Relaxed point defects in Ga4SnSb2Se (I-42m)

Each is one defect in a periodic cell, named by the atoms that it adds and removes. Nearby atoms may have rearranged, and its site needn't be the most stable one. Unless it was free, the lattice is the bulk crystal's, which may come from another functional.

P in place of one Se atom (Ga64PSb32Se15Sn16, charge -1), relaxed in r2SCAN+rVV10:
128
Lattice="12.0635 12.0635 0 -12.0635 12.0635 0 0 12.0635 12.081" pbc="T T T"
Se -3.013 3.025 0.005
Se 3.016 3.024 0.008
Sn 0.006 6.024 0.001
Se -9.049 9.06 0.007
Se 3.017 9.058 0
Se 9.05 9.058 0.007
Sn -6.032 12.06 0
Sn 6.033 12.052 0.001
Sn -6.031 18.086 0
Sn -0.004 18.086 0
Sn 0.002 24.118 0.025
Ga 1.512 4.496 1.494
Ga -1.53 7.552 1.469
Ga 4.504 7.556 1.472
Ga -4.511 10.536 1.477
Ga 1.517 10.543 1.471
Ga 7.566 10.55 1.493
Ga -7.567 13.573 1.485
Ga -1.52 13.582 1.46
Ga 4.507 13.589 1.469
Ga 10.536 13.588 1.5
Ga -4.506 16.568 1.481
Ga 1.527 16.573 1.479
Ga 7.554 16.572 1.48
Ga -1.512 19.628 1.485
Ga 4.506 19.619 1.473
Ga 1.527 22.599 1.513
Sb -0.003 9.043 3.016
Sb 6.03 9.042 3.019
Sb -3.01 12.06 3.015
Sb 3.018 12.058 3.017
Sb -6.036 15.075 3.02
Sb -0.003 15.074 3.016
Sb 6.031 15.073 3.021
Sb -9.044 18.089 3.022
Sb -3.012 18.093 3.021
Sb 3.015 18.097 3.027
Sb 9.052 18.088 3.024
Sb 6.023 21.113 3.024
Sb -0.028 21.131 3.053
Sb -2.99 24.101 3.051
Sb 2.994 24.15 3.054
Sb 0.018 27.115 3.05
Ga 1.489 7.519 4.564
Ga -1.49 10.571 4.567
Ga 4.544 10.573 4.57
Ga -4.541 13.55 4.562
Ga 1.493 13.555 4.561
Ga 7.54 13.558 4.564
Ga -7.531 16.593 4.578
Ga -1.487 16.605 4.569
Ga 4.542 16.604 4.568
Ga 10.568 16.584 4.571
Ga -4.53 19.595 4.57
Ga 1.494 19.606 4.568
Ga 7.521 19.586 4.56
Ga 4.521 22.633 4.573
Ga -1.389 22.74 4.675
Ga 1.386 25.516 4.67
Se 0 6.034 6.043
Se -6.035 12.072 6.043
Se 0.001 12.072 6.043
Se 6.036 12.073 6.042
Sn -3.016 15.071 6.037
Sn 3.017 15.071 6.042
Se -6.03 18.104 6.04
Se 0.002 18.106 6.043
Se 6.032 18.103 6.045
Sn -9.048 21.103 6.039
Sn -2.987 21.13 6.008
Sn 9.048 21.103 6.04
P 0.001 24.126 6.041
Sn 2.989 27.106 6.008
Sn 2.99 21.129 6.077
Sn -2.99 27.106 6.072
Ga 1.391 22.74 7.407
Ga -1.386 25.515 7.41
Ga 1.491 10.568 7.517
Ga -1.493 13.556 7.522
Ga 4.541 13.552 7.521
Ga -4.54 16.603 7.514
Ga 1.489 16.602 7.514
Ga 7.532 16.592 7.507
Ga -7.523 19.587 7.522
Ga -1.49 19.607 7.516
Ga 4.532 19.593 7.517
Ga 10.573 19.584 7.519
Ga -4.519 22.633 7.51
Ga 7.52 22.635 7.512
Ga 4.523 25.622 7.516
Ga 1.495 28.645 7.51
Sb 0.032 21.131 9.028
Sb 2.994 24.102 9.03
Sb -2.993 24.151 9.026
Sb -0.017 27.113 9.03
Sb 3.011 12.06 9.064
Sb 0.004 15.073 9.067
Sb -3.013 18.098 9.052
Sb 3.012 18.092 9.063
Sb -6.022 21.112 9.055
Sb 6.035 21.106 9.065
Sb 9.046 24.123 9.063
Sb -6.027 27.137 9.063
Sb 6.033 27.136 9.058
Sb -3.018 30.152 9.061
Sb 3.011 30.152 9.055
Sb 0.002 33.169 9.066
Ga 1.522 13.583 10.622
Ga -1.527 16.575 10.604
Ga 4.505 16.566 10.604
Ga -4.504 19.62 10.608
Ga 1.515 19.631 10.6
Ga 7.563 19.62 10.613
Ga -7.552 22.599 10.604
Ga -1.526 22.599 10.569
Ga 4.499 22.613 10.592
Ga 10.545 22.607 10.613
Ga -4.494 25.637 10.599
Ga 1.53 25.652 10.581
Ga 7.557 25.654 10.613
Ga -1.51 28.621 10.59
Ga 4.509 28.635 10.601
Ga 1.53 31.68 10.613
Se -3.012 21.124 12.077
Sn 0 24.117 12.055
Se -3.015 27.152 12.079
Se 3.015 27.152 12.078
Sn 6.032 30.154 12.08

Si in place of one Sb atom (Ga64Sb31Se16SiSn16, charge -1), relaxed in r2SCAN+rVV10:
128
Lattice="12.0635 12.0635 0 -12.0635 12.0635 0 0 12.0635 12.081" pbc="T T T"
Se -2.996 3.021 0.021
Se 2.99 3.035 0.027
Se -9.049 9.058 0.002
Se 3.017 9.055 0.004
Se 9.049 9.055 0.003
Sn -6.035 12.064 0.001
Sn 6.035 12.057 0.002
Se 3.015 15.087 -0.001
Sn 6.032 18.083 0.002
Sn 0.023 5.984 0.058
Sn 12.035 12.095 0.059
Ga -1.54 7.536 1.467
Ga 4.493 7.537 1.48
Ga -4.513 10.54 1.476
Ga 1.517 10.533 1.482
Ga 7.57 10.552 1.487
Ga -7.575 13.587 1.467
Ga -1.526 13.584 1.469
Ga 4.507 13.587 1.476
Ga -4.51 16.569 1.48
Ga 1.523 16.571 1.477
Ga 7.566 16.57 1.474
Ga -1.52 19.622 1.476
Ga 4.506 19.619 1.469
Ga 1.531 22.622 1.483
Ga 1.394 4.378 1.626
Ga 10.658 13.717 1.611
Sb 2.986 5.998 3.005
Sb -0.007 9.03 3.016
Sb 6.03 9.043 3.015
Sb -3.013 12.057 3.02
Sb 3.017 12.055 3.021
Sb 9.089 12.082 2.999
Sb -6.042 15.077 3.019
Sb -0.003 15.074 3.019
Sb 6.038 15.071 3.019
Si 12.056 15.069 3.019
Sb -3.01 18.091 3.021
Sb 3.02 18.089 3.021
Sb 9.074 18.056 3.035
Sb 0 21.116 3.022
Sb 6.027 21.107 3.022
Sb 2.992 24.159 3.042
Ga 10.701 16.479 4.421
Ga 1.363 25.746 4.419
Ga 1.495 7.507 4.564
Ga -1.486 10.567 4.566
Ga 4.544 10.568 4.572
Ga 7.547 13.544 4.559
Ga -4.542 13.557 4.559
Ga 1.493 13.553 4.565
Ga -7.538 16.611 4.57
Ga -1.488 16.603 4.572
Ga 4.546 16.597 4.567
Ga -4.538 19.589 4.564
Ga 1.49 19.586 4.561
Ga 7.537 19.573 4.554
Ga 4.528 22.649 4.563
Ga -1.488 22.651 4.576
Se -0.006 6.016 6.016
Sn 3.01 9.039 6.036
Se -6.03 12.071 6.042
Se 0 12.073 6.045
Se 6.034 12.074 6.04
Sn -3.016 15.071 6.043
Sn 3.017 15.072 6.044
Sn 9.087 15.101 5.981
Se -6.029 18.107 6.043
Se 0.002 18.102 6.047
Se 6.032 18.105 6.041
Sn -3.009 21.107 6.038
Sn 3.015 21.105 6.041
Sn 9.051 21.099 6.04
Se 0.014 24.159 6.018
Sn 2.977 27.11 5.982
Ga 1.494 10.57 7.518
Ga -1.491 13.558 7.528
Ga 4.541 13.552 7.524
Ga -4.544 16.602 7.517
Ga 1.489 16.596 7.523
Ga 7.544 16.591 7.486
Ga -7.525 19.587 7.518
Ga -1.495 19.586 7.525
Ga 4.536 19.585 7.522
Ga 10.588 19.575 7.505
Ga -4.541 22.634 7.511
Ga 1.477 22.642 7.5
Ga 7.528 22.634 7.516
Ga -1.497 25.623 7.486
Ga 4.515 25.627 7.49
Ga 1.495 28.663 7.483
Sb -3.011 24.13 9.047
Sb 0.002 27.138 9.044
Sb 3.009 12.066 9.068
Sb 0.002 15.073 9.078
Sb 6.042 15.081 9.053
Sb -3.014 18.086 9.066
Sb 3.014 18.089 9.068
Sb 9.05 18.09 9.05
Sb -6.029 21.107 9.061
Sb 0.009 21.097 9.07
Sb 6.037 21.105 9.063
Sb 12.061 21.116 9.07
Sb 3.012 24.121 9.053
Sb 9.045 24.126 9.069
Sb 6.024 27.129 9.053
Sb 3.01 30.15 9.051
Ga 1.524 13.58 10.641
Ga -1.521 16.577 10.628
Ga 4.497 16.554 10.615
Ga -4.507 19.617 10.609
Ga 1.515 19.594 10.639
Ga 7.563 19.612 10.608
Ga -7.555 22.603 10.603
Ga -1.526 22.603 10.596
Ga 4.508 22.604 10.603
Ga 10.551 22.625 10.632
Ga -4.505 25.648 10.602
Ga 1.522 25.652 10.6
Ga 7.567 25.663 10.625
Ga -1.519 28.631 10.594
Ga 4.507 28.635 10.597
Ga 1.528 31.683 10.605
Se -3.02 21.124 12.078
Sn 0.002 24.118 12.077
Se -3.014 27.152 12.079
Sn -6.034 30.148 12.079
Sn -0.001 30.152 12.077

C in place of one Sb atom (CGa24Sb11Se6Sn6, charge +1), loosely relaxed in r2SCAN+rVV10:
48
Lattice="3.0159 -9.0477 -6.0405 3.0159 9.0477 -6.0405 9.0477 -3.0159 6.0405" pbc="T T T"
Ga 5.383 1.141 -10.074
Sb 6.068 -2.945 -9.023
Ga 7.574 -4.504 -7.55
Ga 10.259 -1.092 -7.527
Ga 4.494 -1.697 -7.267
Ga 7.287 1.925 -7.311
Ga 4.133 4.906 -7.228
Se 6.085 -6.017 -6.116
Sn 9.036 -2.926 -6.068
Se 6.032 -0.003 -6.013
Sn 3.007 2.954 -5.975
Sn 3.023 -3.41 -5.778
Ga 7.668 -7.408 -4.712
Ga 4.447 7.572 -4.7
Ga 10.693 -4.332 -4.567
Ga 10.562 1.375 -4.607
Ga 7.411 -1.612 -4.518
Ga 4.597 1.458 -4.538
Ga 7.507 4.598 -4.524
Ga 4.42 -5.243 -4.232
Sb 5.743 -8.587 -3.35
C 3.977 -7.019 -3.219
Sb 9.121 -5.902 -3.071
Sb 11.833 3.155 -3.056
Sb 5.861 -3.218 -3.023
Sb 9.015 -0.089 -3.027
Sb 3.008 -0.008 -3.045
Sb 6.059 3.015 -3.014
Sb 12.267 -3.017 -2.852
Ga 1.558 1.593 -1.551
Ga 10.459 -7.536 -1.492
Ga 7.572 -4.481 -1.497
Ga 4.502 -1.539 -1.53
Ga 10.559 -1.538 -1.478
Ga 7.594 1.517 -1.496
Ga 10.232 4.678 -1.528
Se 8.991 -9.03 -0.079
Sn 6.079 -0.055 -0.061
Se 9.108 -3.085 0.007
Se 3 -2.98 0.005
Se 9.017 3.065 0.003
Sn 6.108 -5.948 0.111
Ga 7.609 -1.544 1.44
Ga 10.589 -4.614 1.495
Ga 10.567 1.624 1.487
Sb 5.789 -2.724 2.994
Sb 9.036 0.059 2.978
Sn 9 -3.023 5.816

C in place of one Sb atom (CGa24Sb11Se6Sn6, atomic moments summing to 0.5 μB), loosely relaxed in r2SCAN+rVV10:
48
Lattice="3.0159 -9.0477 -6.0405 3.0159 9.0477 -6.0405 9.0477 -3.0159 6.0405" pbc="T T T"
Ga 5.302 1.219 -10.153
Sb 6.061 -2.939 -9.011
Ga 7.563 -4.52 -7.551
Ga 10.35 -1.198 -7.493
Ga 4.628 4.531 -7.502
Ga 7.147 2.147 -7.429
Ga 4.511 -1.64 -7.282
Se 6.064 -6.021 -6.128
Sn 9.004 -2.944 -6.045
Se 6.02 0.049 -6.029
Sn 3.033 3.041 -6.002
Se 6.003 6.085 -5.983
Sn 2.994 -3.328 -5.817
Ga 7.582 -7.414 -4.677
Ga 10.537 1.406 -4.6
Ga 4.538 1.459 -4.561
Ga 4.48 7.603 -4.639
Ga 10.668 -4.349 -4.545
Ga 7.387 -1.579 -4.52
Ga 7.52 4.642 -4.525
Ga 4.359 -5.179 -4.283
C 3.891 -6.938 -3.326
Sb 5.698 -8.541 -3.239
Sb 9.105 -5.933 -3.062
Sb 5.856 -3.201 -3.025
Sb 9.005 -0.084 -3.012
Sb 3.006 -0.038 -3.038
Sb 6.048 3.02 -3.044
Sb 11.962 2.986 -2.973
Sb 12.243 -2.989 -2.865
Ga 10.462 -7.569 -1.479
Ga 7.569 -4.475 -1.498
Ga 4.487 -1.562 -1.485
Ga 7.565 1.525 -1.494
Ga 1.557 1.553 -1.539
Ga 10.353 4.563 -1.523
Ga 10.573 -1.508 -1.436
Se 8.987 -9.015 -0.029
Se 9.087 -3.062 0.012
Sn 6.039 -0.026 -0.034
Se 9.02 3.06 0.015
Sn 6.059 -5.941 0.084
Ga 10.52 -4.616 1.519
Ga 7.588 -1.518 1.456
Ga 10.569 1.612 1.496
Sb 5.889 -2.807 3.044
Sb 9.049 0.044 3.001
Sn 9.019 -3.057 5.848

C in place of one Sb atom (CGa64Sb31Se16Sn16, charge -1), loosely relaxed in r2SCAN+rVV10:
128
Lattice="12.0635 12.0635 0 -12.0635 12.0635 0 0 12.0635 12.081" pbc="T T T"
Se -9.022 9.043 0.005
Se 3.024 9.043 0.014
Se -3.033 9.06 0.002
Sn 0.005 12.042 0
Sn -6.035 12.07 0.003
Sn 6.055 12.058 0.012
Se -3.006 15.084 0.001
Se 3.026 15.074 0.005
Sn -6.032 18.07 0.004
Sn 0.011 18.082 -0.001
Sn 6.045 18.061 0.003
Se -3.001 21.115 0.015
Se 2.945 3.048 0.063
Sn -0.018 5.926 0.098
Sn -12.038 12.13 0.09
Se 9.133 15.039 0.063
Ga -7.592 13.598 1.441
Ga 7.601 16.539 1.442
Ga -1.557 7.536 1.467
Ga 4.461 7.486 1.492
Ga -4.522 10.542 1.482
Ga 1.515 10.516 1.489
Ga 7.62 10.585 1.502
Ga -1.52 13.578 1.472
Ga 4.515 13.574 1.487
Ga -4.501 16.563 1.487
Ga 1.533 16.562 1.479
Ga -1.496 19.624 1.484
Ga 4.528 19.603 1.475
Ga 1.565 22.609 1.483
Ga 10.984 13.785 1.849
Ga 1.096 4.272 1.851
Sb -0.002 9.005 3.022
Sb 3.02 12.038 3.025
Sb -3.011 12.053 3.022
Sb -9.122 12.162 3.039
Sb -6.045 15.069 3.012
Sb 0.006 15.067 3.022
Sb 6.062 15.061 3.015
Sb -9.148 17.985 3.02
Sb 9.15 17.963 3.02
Sb -2.996 18.088 3.02
Sb 3.034 18.076 3.023
Sb -6.026 21.096 3.008
Sb 0.017 21.124 3.032
Sb 6.039 21.097 3.036
Sb -2.89 24.2 3.02
C 0.01 27.119 3.028
Ga 10.801 16.157 4.2
Ga 1.285 26.036 4.204
Ga 7.589 19.521 4.549
Ga 1.481 7.47 4.594
Ga 4.542 10.542 4.574
Ga -1.481 10.556 4.562
Ga 1.502 13.545 4.567
Ga 7.545 13.516 4.568
Ga -4.541 13.557 4.558
Ga -7.523 16.614 4.571
Ga -1.481 16.596 4.576
Ga 4.563 16.579 4.565
Ga -4.522 19.59 4.563
Ga 1.506 19.58 4.56
Ga -1.458 22.664 4.613
Ga 4.495 22.675 4.561
Se -6.027 12.065 6.038
Se 0.003 12.064 6.043
Sn -9.122 15.077 5.953
Sn -3.012 15.066 6.046
Sn 3.027 15.065 6.045
Se -6.019 18.11 6.038
Se 0.013 18.099 6.046
Se 6.043 18.093 6.039
Sn -9.062 21.084 6.039
Sn -2.989 21.101 6.043
Sn 3.017 21.105 6.047
Sn 9.07 21.081 6.041
Se -6.033 24.112 6.042
Se 0.049 24.205 5.987
Sn -2.927 27.114 5.956
Se -0.021 30.077 5.984
Ga 1.495 10.562 7.521
Ga 4.553 13.545 7.525
Ga -1.48 13.554 7.529
Ga -4.547 16.595 7.518
Ga 1.496 16.59 7.523
Ga 7.592 16.593 7.451
Ga 10.612 19.549 7.499
Ga -7.524 19.579 7.518
Ga -1.484 19.576 7.535
Ga 4.548 19.583 7.525
Ga -4.533 22.62 7.514
Ga 1.469 22.644 7.497
Ga 7.538 22.621 7.515
Ga -1.47 25.579 7.491
Ga 4.48 25.604 7.458
Ga 1.48 28.677 7.484
Sb -5.993 27.142 9.033
Sb 0.011 27.122 9.043
Sb 6.01 27.111 9.032
Sb 0.013 15.067 9.082
Sb -3.009 18.07 9.066
Sb 3.026 18.077 9.069
Sb -6.024 21.094 9.061
Sb 0.025 21.063 9.102
Sb 6.049 21.098 9.068
Sb -9.045 24.122 9.065
Sb -3.005 24.116 9.055
Sb 3.015 24.104 9.062
Sb 9.053 24.124 9.069
Sb -3 30.149 9.056
Sb 3.013 30.14 9.053
Sb -0.002 33.192 9.093
Ga 1.564 13.597 10.641
Ga -1.545 16.54 10.634
Ga 4.493 16.535 10.627
Ga -4.502 19.602 10.611
Ga 7.569 19.608 10.619
Ga -7.543 22.599 10.602
Ga -1.521 22.586 10.601
Ga 4.527 22.594 10.615
Ga -4.497 25.643 10.602
Ga 1.529 25.642 10.607
Ga 7.591 25.669 10.638
Ga -1.506 28.62 10.595
Ga 4.513 28.622 10.594
Ga 1.537 31.68 10.608
Ga 1.53 19.539 10.687
Ga 10.552 22.659 10.672

V in place of one Ga atom (Ga23Sb12Se6Sn6V, charge +2, atomic moments summing to 1.9 μB), loosely relaxed in r2SCAN+rVV10:
48
Lattice="3.0159 -9.0477 -6.0405 3.0159 9.0477 -6.0405 9.0477 -3.0159 6.0405" pbc="T T T"
Sn 6.036 -0.007 -12.066
Sb 6.031 -3.014 -9.086
Ga 7.543 -4.519 -7.533
Ga 4.495 -1.532 -7.545
Ga 10.59 -1.483 -7.527
Ga 4.546 4.545 -7.54
V 7.334 1.284 -7.434
Se 6.058 -6.008 -6.064
Sn 9.055 -3.001 -6.062
Se 5.943 -0.103 -5.963
Se 6.023 6.024 -6.044
Ga 7.535 -7.479 -4.575
Ga 4.595 -4.511 -4.596
Ga 10.619 -4.532 -4.59
Ga 10.579 1.496 -4.613
Ga 7.537 4.521 -4.611
Ga 7.547 -1.532 -4.494
Ga 13.581 -1.424 -4.533
Ga 4.495 1.494 -4.506
Ga 4.588 7.529 -4.533
Sb 9.072 -6.001 -3.054
Sb 6.054 -8.999 -3.002
Sb 3.105 -5.999 -2.999
Sb 6.025 -3.029 -2.984
Sb 12.071 -2.992 -3.044
Sb 2.983 -0.011 -2.989
Sb 9.049 0.023 -3.03
Sb 6.037 3.023 -3.043
Sb 9.035 6.005 -3.042
Ga 10.539 -7.556 -1.495
Ga 10.527 -1.52 -1.489
Ga 7.54 1.533 -1.469
Ga 10.537 4.516 -1.469
Ga 7.596 -4.517 -1.442
Ga 4.491 -1.533 -1.441
Ga 1.505 1.552 -1.433
Sn 5.981 -6.086 -0.139
Se 9.076 -9.046 -0.029
Sn 12.028 -6.039 -0.007
Se 9.05 -3.009 0
Sn 6.034 -0.012 -0.001
Sn 12.069 -0.009 -0.035
Se 9.053 3.009 -0.018
Ga 10.514 -4.484 1.493
Ga 7.564 -1.553 1.496
Ga 10.536 1.535 1.457
Sb 9.027 -6.029 2.995
Sb 9.058 -0.001 2.995

V in place of one Ga atom (Ga23Sb12Se6Sn6V, atomic moments summing to 1.9 μB), loosely relaxed in r2SCAN+rVV10:
48
Lattice="3.0159 -9.0477 -6.0405 3.0159 9.0477 -6.0405 9.0477 -3.0159 6.0405" pbc="T T T"
Sn 6.024 0 -12.059
Sb 6.04 -3.013 -9.072
Ga 4.512 -1.509 -7.557
Ga 7.524 -4.534 -7.527
Ga 10.576 -1.482 -7.532
V 7.338 1.291 -7.45
Ga 4.546 4.547 -7.536
Sn 9.047 -3.009 -6.053
Se 6.045 -6.02 -6.043
Se 5.948 -0.089 -5.928
Ga 7.552 -7.503 -4.587
Ga 4.567 -4.501 -4.594
Ga 10.589 -4.524 -4.593
Ga 13.582 -1.446 -4.553
Ga 10.565 1.507 -4.608
Ga 7.546 4.512 -4.61
Ga 4.571 7.536 -4.564
Ga 7.549 -1.527 -4.513
Ga 4.494 1.501 -4.518
Sb 6.052 -9.007 -3.021
Sb 3.076 -6.004 -3.004
Sb 9.069 -6.013 -3.03
Sb 6.037 -3.024 -2.98
Sb 12.067 -2.987 -3.035
Sb 2.991 -0.007 -2.98
Sb 9.07 0.012 -3.021
Sb 6.036 3.025 -3.026
Sb 9.044 6.015 -3.037
Ga 10.53 -7.565 -1.496
Ga 7.577 -4.518 -1.458
Ga 4.502 -1.529 -1.464
Ga 10.535 -1.528 -1.479
Ga 1.512 1.534 -1.453
Ga 7.563 1.526 -1.492
Ga 10.54 4.513 -1.469
Sn 5.99 -6.092 -0.108
Se 9.066 -9.048 -0.019
Sn 12.041 -6.035 -0.016
Se 3.014 -3.019 -0.003
Se 9.046 -3.011 0.004
Sn 6.04 -0.001 -0.01
Sn 12.067 -0.002 -0.014
Se 9.054 3.012 -0.007
Ga 10.542 -4.494 1.467
Ga 7.556 -1.523 1.475
Ga 10.546 1.522 1.459
Sb 9.036 -6.02 3
Sb 9.053 0.002 3.02

V in place of one Ga atom (Ga23Sb12Se6Sn6V, charge -2, atomic moments summing to 3 μB), loosely relaxed in r2SCAN+rVV10:
48
Lattice="3.0159 -9.0477 -6.0405 3.0159 9.0477 -6.0405 9.0477 -3.0159 6.0405" pbc="T T T"
Sn 6.014 0.01 -12.012
Sb 6.07 -2.968 -9.07
Ga 4.465 -1.55 -7.556
Ga 10.531 -1.436 -7.603
Ga 4.598 4.531 -7.585
Ga 7.533 -4.518 -7.525
V 7.193 1.173 -7.383
Sn 8.943 2.869 -6.209
Se 6.042 -6.015 -6.068
Sn 9.065 -2.977 -6.067
Sn 3.068 3.032 -6.057
Se 5.842 -0.206 -5.821
Ga 7.613 4.495 -4.652
Ga 7.54 -7.514 -4.591
Ga 4.537 -4.518 -4.593
Ga 10.605 -4.5 -4.599
Ga 13.589 -1.382 -4.561
Ga 10.551 1.561 -4.625
Ga 4.634 7.568 -4.578
Ga 7.559 -1.538 -4.487
Ga 4.505 1.506 -4.489
Sb 9.068 -5.998 -3.051
Sb 5.997 -8.917 -3.009
Sb 3.135 -6.043 -2.996
Sb 6.049 -3.058 -2.979
Sb 12.097 -2.966 -3.037
Sb 2.982 -0.008 -2.963
Sb 9.097 0.022 -3.015
Sb 6.068 3.053 -3.026
Ga 10.489 -7.582 -1.502
Ga 4.525 -1.539 -1.478
Ga 10.563 -1.518 -1.462
Ga 7.569 1.525 -1.496
Ga 10.564 4.55 -1.474
Ga 7.546 -4.569 -1.425
Ga 1.482 1.519 -1.438
Se 9.01 -9.034 -0.032
Sn 12.005 -6.071 -0.025
Se 3.058 -3.038 -0.013
Se 9.053 -3.013 0.003
Sn 6.046 0.007 -0.015
Se 9.075 3.022 -0.009
Ga 10.546 -4.502 1.469
Ga 7.564 -1.516 1.467
Ga 10.59 1.542 1.462
Sb 9.051 -6.011 3.024
Sb 6.03 -3.012 3.009
Sb 9.063 0.016 3.01

V in place of one Ga atom (Ga23Sb12Se6Sn6V, charge -1, atomic moments summing to 2.5 μB), loosely relaxed in r2SCAN+rVV10:
48
Lattice="3.0159 -9.0477 -6.0405 3.0159 9.0477 -6.0405 9.0477 -3.0159 6.0405" pbc="T T T"
Sn 6.019 0.005 -12.028
Sb 6.057 -2.992 -9.078
Ga 4.492 -1.524 -7.559
Ga 10.556 -1.446 -7.59
Ga 4.581 4.544 -7.577
Ga 7.528 -4.522 -7.523
V 7.172 1.152 -7.398
Sn 8.933 2.871 -6.235
Se 6.05 -6.01 -6.057
Sn 9.064 -2.986 -6.069
Sn 3.052 3.027 -6.064
Se 5.847 -0.196 -5.783
Ga 7.585 4.489 -4.652
Ga 7.548 -7.51 -4.589
Ga 4.553 -4.505 -4.592
Ga 10.605 -4.506 -4.603
Ga 10.543 1.536 -4.648
Ga 4.62 7.562 -4.554
Ga 7.573 -1.551 -4.472
Ga 13.593 -1.401 -4.543
Ga 4.48 1.52 -4.473
Sb 6.016 -8.925 -3.004
Sb 3.134 -6.024 -2.998
Sb 9.07 -5.994 -3.048
Sb 6.05 -3.05 -2.968
Sb 12.081 -2.968 -3.037
Sb 2.975 -0.002 -2.958
Sb 9.096 0.021 -3.014
Sb 6.056 3.047 -3.018
Ga 10.52 -7.559 -1.512
Ga 4.524 -1.523 -1.472
Ga 10.55 -1.522 -1.462
Ga 7.57 1.526 -1.495
Ga 10.565 4.537 -1.483
Ga 7.554 -4.559 -1.424
Ga 1.495 1.537 -1.436
Se 9.055 -9.045 -0.038
Sn 12.033 -6.048 -0.024
Se 3.032 -3.016 -0.013
Se 9.05 -3.014 0.002
Sn 6.051 0.008 -0.009
Se 9.07 3.025 -0.018
Ga 10.571 1.536 1.445
Ga 10.55 -4.496 1.467
Ga 7.565 -1.519 1.474
Sb 9.037 -6.025 2.99
Sb 6.028 -3.031 2.993
Sb 9.068 0.015 3.009

V in place of one Ga atom (Ga23Sb12Se6Sn6V, charge +1, atomic moments summing to 1.2 μB), loosely relaxed in r2SCAN+rVV10:
48
Lattice="3.0159 -9.0477 -6.0405 3.0159 9.0477 -6.0405 9.0477 -3.0159 6.0405" pbc="T T T"
Sn 6.038 -0.004 -12.067
Sb 6.028 -3.025 -9.078
Ga 4.501 -1.517 -7.564
Ga 7.53 -4.53 -7.532
Ga 10.583 -1.477 -7.529
Ga 4.56 4.547 -7.54
V 7.354 1.313 -7.409
Sn 9.055 -3.008 -6.062
Se 6.053 -6.014 -6.05
Se 5.955 -0.093 -5.965
Se 6.031 6.027 -6.033
Ga 7.543 -7.498 -4.58
Ga 4.584 -4.496 -4.6
Ga 10.599 -4.532 -4.596
Ga 10.582 1.499 -4.601
Ga 7.538 4.514 -4.595
Ga 7.56 -1.537 -4.505
Ga 13.59 -1.433 -4.535
Ga 4.493 1.5 -4.517
Ga 4.571 7.532 -4.533
Sb 6.038 -8.987 -2.989
Sb 3.117 -6.005 -2.989
Sb 9.068 -6.009 -3.038
Sb 6.034 -3.023 -2.977
Sb 12.069 -2.988 -3.045
Sb 2.989 -0.011 -2.987
Sb 9.057 0.023 -3.023
Sb 6.033 3.019 -3.03
Sb 9.04 6.012 -3.034
Ga 10.536 -7.557 -1.496
Ga 7.607 -4.5 -1.451
Ga 10.534 -1.52 -1.493
Ga 7.554 1.535 -1.482
Ga 10.538 4.513 -1.469
Ga 4.495 -1.533 -1.449
Ga 1.509 1.549 -1.444
Sn 6.006 -6.066 -0.116
Se 9.077 -9.042 -0.02
Sn 12.04 -6.034 -0.013
Se 9.056 -2.998 0.007
Sn 6.036 -0.003 -0.005
Sn 12.077 -0.007 -0.035
Se 9.056 3.009 -0.013
Ga 10.543 1.515 1.447
Ga 10.53 -4.489 1.474
Ga 7.552 -1.537 1.483
Sb 9.04 -6.021 3.003
Sb 9.052 0 3.005

Fe in place of one Ga atom (FeGa23Sb12Se6Sn6, charge -1, atomic moments summing to 3.5 μB), loosely relaxed in r2SCAN+rVV10:
48
Lattice="3.0159 -9.0477 -6.0405 3.0159 9.0477 -6.0405 9.0477 -3.0159 6.0405" pbc="T T T"
Sn 6.032 0.003 -12.039
Sb 6.043 -2.995 -9.06
Sb 6.129 2.982 -8.973
Ga 10.569 -1.458 -7.585
Ga 4.567 4.548 -7.572
Ga 7.528 -4.539 -7.528
Ga 4.514 -1.512 -7.508
Fe 7.328 1.296 -7.434
Sn 8.962 2.923 -6.202
Sn 9.06 -2.994 -6.074
Se 6.044 -6.027 -6.046
Se 5.965 -0.059 -5.967
Se 6.034 6.03 -6.038
Ga 7.532 -7.531 -4.565
Ga 4.524 -4.55 -4.559
Ga 10.584 -4.513 -4.589
Ga 7.529 -1.513 -4.551
Ga 10.542 1.525 -4.642
Ga 7.566 4.508 -4.636
Ga 13.6 -1.425 -4.53
Ga 4.507 1.497 -4.548
Ga 4.605 7.571 -4.526
Sb 9.065 -6.013 -3.037
Sb 6.034 -3.029 -3.008
Sb 12.081 -2.999 -3.026
Sb 3.004 -0.009 -2.991
Sb 9.068 0.006 -3.037
Sb 6.043 3.027 -3.038
Sb 12.035 3.018 -3.038
Sb 9.052 6.01 -3.036
Sb 6.002 -8.935 -2.949
Ga 10.52 -7.564 -1.489
Ga 7.559 -4.526 -1.458
Ga 4.507 -1.543 -1.468
Ga 10.541 -1.526 -1.485
Ga 1.517 1.525 -1.456
Ga 7.562 1.52 -1.498
Ga 10.551 4.519 -1.463
Se 9.051 -9.053 -0.017
Sn 12.037 -6.056 0.006
Se 9.055 -3.013 0.002
Sn 6.036 -0.003 -0.007
Sn 12.075 0.016 -0.029
Se 9.055 3.016 -0.006
Ga 10.535 -4.507 1.48
Ga 7.564 -1.524 1.473
Ga 10.56 1.532 1.467
Sb 9.058 0.006 3.022
